Relaxed structures from a DFT study of CH2CCH2 adsorbed on Mo(321)

They can include metastable forms and reference structures, such as a clean host or a free molecule. Learned potentials proposed many of the starting structures, and made any amorphous part.

A slab (C3H4Mo66), relaxed in rev-vdW-DF2 with the first 30 atoms held:
73
Lattice="9.9571 0 0 -1.9914 11.1768 0 0 0 25" pbc="T T F"
Mo 0 0 6
Mo 7.966 1.863 6
Mo 5.974 3.726 6
Mo 3.983 5.588 6
Mo 1.991 7.451 6
Mo 0 9.314 6
Mo 2.987 0.532 6.841
Mo 0.996 2.395 6.841
Mo 8.961 4.258 6.841
Mo 6.97 6.121 6.841
Mo 4.978 7.983 6.841
Mo 2.987 9.846 6.841
Mo 5.974 1.065 7.683
Mo 3.983 2.927 7.683
Mo 1.991 4.79 7.683
Mo 0 6.653 7.683
Mo 7.966 8.516 7.683
Mo 5.974 10.379 7.683
Mo 8.961 1.597 8.525
Mo 6.97 3.46 8.525
Mo 4.978 5.322 8.525
Mo 2.987 7.185 8.525
Mo 0.996 9.048 8.525
Mo -0.996 10.911 8.525
Mo 3.983 0.266 9.366
Mo 1.991 2.129 9.366
Mo 0 3.992 9.366
Mo 7.966 5.854 9.366
Mo 5.974 7.717 9.366
Mo 3.983 9.58 9.366
Mo 6.993 0.79 10.211
Mo 4.983 2.663 10.223
Mo 3.008 4.511 10.212
Mo 1.02 6.391 10.221
Mo -0.97 8.247 10.213
Mo 6.99 10.108 10.214
Mo 0.045 1.31 11.075
Mo 7.998 3.173 11.053
Mo 6.015 5.026 11.061
Mo 4.026 6.879 11.077
Mo 2.033 8.755 11.068
Mo 0.043 10.622 11.069
Mo 2.996 1.857 11.925
Mo 1.003 3.736 11.854
Mo -0.958 5.58 11.895
Mo 7.004 7.422 11.907
Mo 5.011 9.294 11.898
Mo 3.017 11.15 11.906
Mo 6.05 2.32 12.727
Mo 8.003 0.511 12.772
Mo 4.01 4.227 12.848
Mo 2.001 6.085 12.762
Mo 0.012 7.992 12.779
Mo 7.982 9.831 12.761
Mo 0.985 1.087 13.485
Mo 8.952 2.961 13.461
Mo 6.943 4.771 13.501
Mo 4.967 6.696 13.511
Mo 2.951 8.527 13.48
Mo 0.962 10.36 13.494
Mo -0.037 5.304 14.249
Mo 7.941 7.191 14.217
Mo 5.956 9.023 14.219
Mo 3.944 10.888 14.242
Mo 4.062 1.555 14.262
Mo 1.814 3.513 14.347
C 4.015 3.628 14.909
C 4.969 4.771 14.925
H 5.977 4.441 15.353
H 4.619 5.628 15.559
C 3.197 3.013 15.946
H 3.267 1.861 16.094
H 3.213 3.434 16.96

A slab (C3H4Mo66), relaxed in rev-vdW-DF2 with the first 30 atoms held:
73
Lattice="9.9571 0 0 -1.9914 11.1768 0 0 0 25" pbc="T T F"
Mo 0 0 6
Mo 7.966 1.863 6
Mo 5.974 3.726 6
Mo 3.983 5.588 6
Mo 1.991 7.451 6
Mo 0 9.314 6
Mo 2.987 0.532 6.841
Mo 0.996 2.395 6.841
Mo 8.961 4.258 6.841
Mo 6.97 6.121 6.841
Mo 4.978 7.983 6.841
Mo 2.987 9.846 6.841
Mo 5.974 1.065 7.683
Mo 3.983 2.927 7.683
Mo 1.991 4.79 7.683
Mo 0 6.653 7.683
Mo 7.966 8.516 7.683
Mo 5.974 10.379 7.683
Mo 8.961 1.597 8.525
Mo 6.97 3.46 8.525
Mo 4.978 5.322 8.525
Mo 2.987 7.185 8.525
Mo 0.996 9.048 8.525
Mo -0.996 10.911 8.525
Mo 3.983 0.266 9.366
Mo 1.991 2.129 9.366
Mo 0 3.992 9.366
Mo 7.966 5.854 9.366
Mo 5.974 7.717 9.366
Mo 3.983 9.58 9.366
Mo 6.992 0.791 10.205
Mo 4.991 2.66 10.22
Mo 3.012 4.513 10.224
Mo 1.013 6.381 10.227
Mo -0.972 8.236 10.223
Mo 6.991 10.104 10.214
Mo 0.045 1.3 11.072
Mo 8.013 3.172 11.058
Mo 6.003 5.027 11.056
Mo 4.013 6.894 11.071
Mo 2.026 8.753 11.069
Mo 0.037 10.618 11.07
Mo 3.03 1.849 11.916
Mo 1.045 3.704 11.889
Mo -0.952 5.568 11.906
Mo 7.006 7.409 11.916
Mo 5.018 9.311 11.887
Mo 3.019 11.142 11.899
Mo 6.043 2.322 12.734
Mo 8.012 0.512 12.769
Mo 4.057 4.273 12.847
Mo 1.994 6.097 12.761
Mo -0.003 7.984 12.805
Mo 8.002 9.805 12.771
Mo 0.996 1.084 13.492
Mo 8.956 2.942 13.484
Mo 6.97 4.724 13.535
Mo 4.906 6.749 13.507
Mo 2.934 8.541 13.489
Mo 0.983 10.394 13.494
Mo 4.032 1.571 14.229
Mo 1.932 3.43 14.239
Mo -0.007 5.281 14.218
Mo 7.873 7.109 14.249
Mo 5.931 9.059 14.213
Mo 3.945 10.89 14.237
C 5.049 4.979 14.773
C 4.063 3.883 15.149
C 6.262 5.228 15.572
H 4.599 3.081 15.747
H 3.291 4.328 15.837
H 6.362 6.25 16.008
H 6.535 4.468 16.325

A slab (C3H4Mo66), relaxed in rev-vdW-DF2 with the first 30 atoms held:
73
Lattice="9.9571 0 0 -1.9914 11.1768 0 0 0 25" pbc="T T F"
Mo 0 0 6
Mo 7.966 1.863 6
Mo 5.974 3.726 6
Mo 3.983 5.588 6
Mo 1.991 7.451 6
Mo 0 9.314 6
Mo 2.987 0.532 6.841
Mo 0.996 2.395 6.841
Mo 8.961 4.258 6.841
Mo 6.97 6.121 6.841
Mo 4.978 7.983 6.841
Mo 2.987 9.846 6.841
Mo 5.974 1.065 7.683
Mo 3.983 2.927 7.683
Mo 1.991 4.79 7.683
Mo 0 6.653 7.683
Mo 7.966 8.516 7.683
Mo 5.974 10.379 7.683
Mo 8.961 1.597 8.525
Mo 6.97 3.46 8.525
Mo 4.978 5.322 8.525
Mo 2.987 7.185 8.525
Mo 0.996 9.048 8.525
Mo -0.996 10.911 8.525
Mo 3.983 0.266 9.366
Mo 1.991 2.129 9.366
Mo 0 3.992 9.366
Mo 7.966 5.854 9.366
Mo 5.974 7.717 9.366
Mo 3.983 9.58 9.366
Mo 6.997 0.794 10.213
Mo 5 2.654 10.213
Mo 3.009 4.514 10.21
Mo 1 6.388 10.219
Mo -0.98 8.238 10.208
Mo 6.996 10.114 10.22
Mo 0.042 1.305 11.069
Mo 8.01 3.17 11.073
Mo 6.02 5.03 11.068
Mo 4.015 6.895 11.055
Mo 2.022 8.752 11.062
Mo 0.044 10.608 11.082
Mo 6.98 7.444 11.843
Mo 3.02 1.839 11.9
Mo 1.026 3.694 11.907
Mo -0.967 5.584 11.931
Mo 5.022 9.302 11.887
Mo 3.026 11.14 11.911
Mo 2.039 6.052 12.737
Mo 7.986 0.541 12.781
Mo 6 2.376 12.753
Mo 4.021 4.237 12.768
Mo 0.012 7.98 12.842
Mo 7.98 9.829 12.758
Mo 0.966 1.083 13.49
Mo 8.944 2.92 13.489
Mo 6.971 4.812 13.486
Mo 4.962 6.668 13.458
Mo 2.947 8.479 13.49
Mo 0.984 10.434 13.529
Mo 3.97 1.575 14.22
Mo 1.982 3.427 14.237
Mo 5.926 9.041 14.226
Mo 3.971 10.908 14.216
Mo 0.094 5.366 14.255
Mo 7.816 7.22 14.287
C 1.003 8.444 14.885
C 0.026 7.33 15.169
H 2.028 8.104 15.28
H 0.748 9.363 15.493
C -1.04 7.599 16.127
H -1.069 8.579 16.624
H 8.587 6.765 16.767

A slab (C3H4Mo66), relaxed in rev-vdW-DF2 with the first 30 atoms held:
73
Lattice="9.9571 0 0 -1.9914 11.1768 0 0 0 25" pbc="T T F"
Mo 0 0 6
Mo 7.966 1.863 6
Mo 5.974 3.726 6
Mo 3.983 5.588 6
Mo 1.991 7.451 6
Mo 0 9.314 6
Mo 2.987 0.532 6.841
Mo 0.996 2.395 6.841
Mo 8.961 4.258 6.841
Mo 6.97 6.121 6.841
Mo 4.978 7.983 6.841
Mo 2.987 9.846 6.841
Mo 5.974 1.065 7.683
Mo 3.983 2.927 7.683
Mo 1.991 4.79 7.683
Mo 0 6.653 7.683
Mo 7.966 8.516 7.683
Mo 5.974 10.379 7.683
Mo 8.961 1.597 8.525
Mo 6.97 3.46 8.525
Mo 4.978 5.322 8.525
Mo 2.987 7.185 8.525
Mo 0.996 9.048 8.525
Mo -0.996 10.911 8.525
Mo 3.983 0.266 9.366
Mo 1.991 2.129 9.366
Mo 0 3.992 9.366
Mo 7.966 5.854 9.366
Mo 5.974 7.717 9.366
Mo 3.983 9.58 9.366
Mo 6.991 0.791 10.213
Mo 5 2.651 10.21
Mo 2.991 4.526 10.219
Mo 1.011 6.375 10.208
Mo -0.97 8.252 10.22
Mo 6.997 10.108 10.213
Mo 0.045 1.307 11.073
Mo 8.012 3.167 11.069
Mo 6.006 5.032 11.055
Mo 4.014 6.889 11.062
Mo 2.036 8.745 11.082
Mo 0.043 10.619 11.07
Mo -0.986 5.581 11.844
Mo 3.018 1.831 11.907
Mo 1.024 3.721 11.932
Mo 7.014 7.439 11.887
Mo 5.018 9.277 11.911
Mo 3.02 11.154 11.9
Mo 4.03 4.189 12.737
Mo 7.992 0.513 12.753
Mo 6.013 2.374 12.768
Mo 2.004 6.117 12.842
Mo 0.016 7.965 12.758
Mo 7.986 9.854 12.781
Mo 0.978 1.057 13.49
Mo 8.962 2.949 13.487
Mo 6.953 4.805 13.458
Mo 4.939 6.617 13.49
Mo 2.976 8.572 13.528
Mo 0.967 10.398 13.49
Mo 3.974 1.565 14.238
Mo 7.917 7.179 14.226
Mo 5.964 9.046 14.216
Mo 3.97 10.889 14.221
Mo 2.085 3.504 14.255
Mo -0.151 5.357 14.29
C 2.993 6.582 14.882
C 2.018 5.468 15.168
H 4.019 6.244 15.278
H 2.735 7.503 15.487
C 0.953 5.737 16.127
H 0.926 6.717 16.625
H 0.628 4.904 16.77

A slab (C3H4Mo66), relaxed in rev-vdW-DF2 with the first 30 atoms held:
73
Lattice="9.9571 0 0 -1.9914 11.1768 0 0 0 25" pbc="T T F"
Mo 0 0 6
Mo 7.966 1.863 6
Mo 5.974 3.726 6
Mo 3.983 5.588 6
Mo 1.991 7.451 6
Mo 0 9.314 6
Mo 2.987 0.532 6.841
Mo 0.996 2.395 6.841
Mo 8.961 4.258 6.841
Mo 6.97 6.121 6.841
Mo 4.978 7.983 6.841
Mo 2.987 9.846 6.841
Mo 5.974 1.065 7.683
Mo 3.983 2.927 7.683
Mo 1.991 4.79 7.683
Mo 0 6.653 7.683
Mo 7.966 8.516 7.683
Mo 5.974 10.379 7.683
Mo 8.961 1.597 8.525
Mo 6.97 3.46 8.525
Mo 4.978 5.322 8.525
Mo 2.987 7.185 8.525
Mo 0.996 9.048 8.525
Mo -0.996 10.911 8.525
Mo 3.983 0.266 9.366
Mo 1.991 2.129 9.366
Mo 0 3.992 9.366
Mo 7.966 5.854 9.366
Mo 5.974 7.717 9.366
Mo 3.983 9.58 9.366
Mo 6.99 0.787 10.207
Mo 4.991 2.658 10.225
Mo 3.014 4.509 10.223
Mo 1.009 6.374 10.223
Mo -0.97 8.242 10.216
Mo 6.99 10.104 10.209
Mo 4.003 6.898 11.033
Mo 0.042 1.303 11.067
Mo 8.008 3.18 11.068
Mo 6.012 5.036 11.085
Mo 2.034 8.751 11.073
Mo 0.041 10.617 11.069
Mo 3.024 1.829 11.905
Mo 1.039 3.702 11.89
Mo -0.944 5.58 11.905
Mo 6.996 7.423 11.908
Mo 5.019 9.3 11.917
Mo 3.02 11.134 11.901
Mo 6.036 2.317 12.739
Mo 8.021 0.515 12.755
Mo 4.027 4.268 12.833
Mo 2.016 6.111 12.762
Mo 0.022 7.991 12.787
Mo 8.002 9.816 12.769
Mo 0.998 1.076 13.488
Mo 8.955 2.937 13.491
Mo 2.977 8.516 13.499
Mo 0.982 10.392 13.504
Mo 6.974 4.674 13.56
Mo 4.957 6.75 13.56
Mo 4.021 1.555 14.229
Mo 1.93 3.427 14.227
Mo -0.008 5.291 14.202
Mo 7.87 7.176 14.195
Mo 3.942 10.9 14.245
Mo 5.945 9.164 14.258
C 5.071 4.801 14.65
C 4.064 3.827 15.192
H 7.068 5.539 15.415
C 5.881 5.794 15.357
H 4.598 2.998 15.759
H 3.372 4.322 15.916
H 5.664 5.947 16.424
